Relaxed crystal structures

Pd5Se8 (F-43m), relaxed in r2SCAN:
{"group": "F-43m", "cell": {"a": 10.49}, "sites": [["Pd", "4a", 0, 0, 0], ["Pd", "16e", 0.3768, 0.3768, 0.3768], ["Se", "16e", 0.1359, 0.1359, 0.1359], ["Se", "16e", 0.6158, 0.6158, 0.6158]]}

Re4As5S4 (F-43m), relaxed in r2SCAN:
{"group": "F-43m", "cell": {"a": 9.941}, "sites": [["Re", "16e", 0.4011, 0.4011, 0.4011], ["As", "4a", 0, 0, 0], ["As", "16e", 0.1441, 0.1441, 0.1441], ["S", "16e", 0.6311, 0.6311, 0.6311]]}

MgTi4O8 (F-43m), relaxed in PBEsol:
{"group": "F-43m", "cell": {"a": 8.391}, "sites": [["Mg", "4a", 0, 0, 0], ["Ti", "16e", 0.3784, 0.3784, 0.3784], ["O", "16e", 0.1366, 0.1366, 0.1366], ["O", "16e", 0.6103, 0.6103, 0.6103]]}
